Relaxed structures from a DFT study of gaseous MoO2(OiPr); name: isopropoxodioxomolybdenum

They can include metastable forms and fragments. An ion may have rearranged or come apart. Learned potentials proposed many of the starting structures.

The neutral form of MoO2(OiPr) (3 C, 7 H, 1 Mo and 3 O atoms, doublet), relaxed in ωB97X-D3(BJ):
14
pbc="F F F"
Mo -2.332 -0.145 0.861
O -2.88 -0.073 2.448
O -2.791 1.19 -0.053
C 1.371 0.374 0.727
C 0.566 -0.618 -0.101
C 0.28 -0.127 -1.512
O -0.661 -0.895 0.584
H 1.523 -0.007 1.748
H 2.356 0.548 0.268
H 0.84 1.338 0.787
H 1.101 -1.582 -0.142
H 1.22 0.041 -2.06
H -0.314 -0.867 -2.07
H -0.279 0.823 -1.485

The cation of MoO2(OiPr) (3 C, 7 H, 1 Mo and 3 O atoms, charge +1, singlet), relaxed in ωB97X-D3(BJ):
14
pbc="F F F"
Mo -2.35 -0.25 1.085
O -2.014 0.881 2.238
O -3.177 0.549 -0.099
C 1.281 0.247 0.813
C 0.518 -0.624 -0.162
C 0.316 -0.038 -1.542
O -0.83 -0.875 0.416
H 1.343 -0.219 1.807
H 2.306 0.384 0.438
H 0.818 1.243 0.901
H 0.943 -1.638 -0.214
H 1.298 0.086 -2.022
H -0.291 -0.7 -2.176
H -0.161 0.954 -1.485

The anion of MoO2(OiPr) (3 C, 7 H, 1 Mo and 3 O atoms, charge -1, singlet), relaxed in ωB97X-D3(BJ):
14
pbc="F F F"
Mo -1.281 -1.014 1.872
O -2.454 -2.187 2.306
O -1.107 0.353 2.9
C 1.262 0.665 0.268
C 0.482 -0.339 -0.58
C -0.368 0.355 -1.644
O -0.339 -1.153 0.213
H 1.861 0.136 1.026
H 1.936 1.276 -0.358
H 0.566 1.331 0.805
H 1.211 -1.001 -1.094
H 0.257 0.95 -2.332
H -0.928 -0.393 -2.228
H -1.098 1.021 -1.155

The neutral form of MoO(OiPr) (3 C, 7 H, 1 Mo and 2 O atoms, quartet), relaxed in ωB97X-D3(BJ):
13
pbc="F F F"
Mo -0.867 -1.552 2.093
O 0.369 -2.528 2.667
C 0.69 1.209 0.312
C -0.514 0.468 -0.256
C -0.137 -0.499 -1.372
O -1.172 -0.243 0.785
H 1.183 1.812 -0.467
H 1.428 0.49 0.709
H 0.382 1.88 1.128
H -1.244 1.201 -0.642
H -1.027 -1.033 -1.738
H 0.59 -1.242 -1.002
H 0.32 0.038 -2.217

The cation of MoO(OiPr) (3 C, 7 H, 1 Mo and 2 O atoms, charge +1, triplet), relaxed in ωB97X-D3(BJ):
13
pbc="F F F"
Mo -0.942 -1.524 2.102
O 0.424 -2.314 2.521
C 0.697 1.177 0.343
C -0.493 0.458 -0.265
C -0.141 -0.516 -1.373
O -1.171 -0.289 0.801
H 1.185 1.797 -0.424
H 1.444 0.455 0.715
H 0.386 1.841 1.164
H -1.255 1.177 -0.602
H -1.036 -1.039 -1.742
H 0.6 -1.255 -1.026
H 0.302 0.033 -2.217

The anion of MoO(OiPr) (3 C, 7 H, 1 Mo and 2 O atoms, charge -1, triplet), relaxed in ωB97X-D3(BJ):
13
pbc="F F F"
Mo -0.862 -1.575 2.159
O 0.265 -2.666 2.828
C 0.724 1.229 0.259
C -0.507 0.466 -0.236
C -0.156 -0.484 -1.384
O -1.11 -0.231 0.81
H 1.173 1.836 -0.548
H 1.478 0.517 0.633
H 0.445 1.891 1.093
H -1.239 1.209 -0.619
H -1.055 -1.029 -1.709
H 0.582 -1.227 -1.039
H 0.263 0.065 -2.246
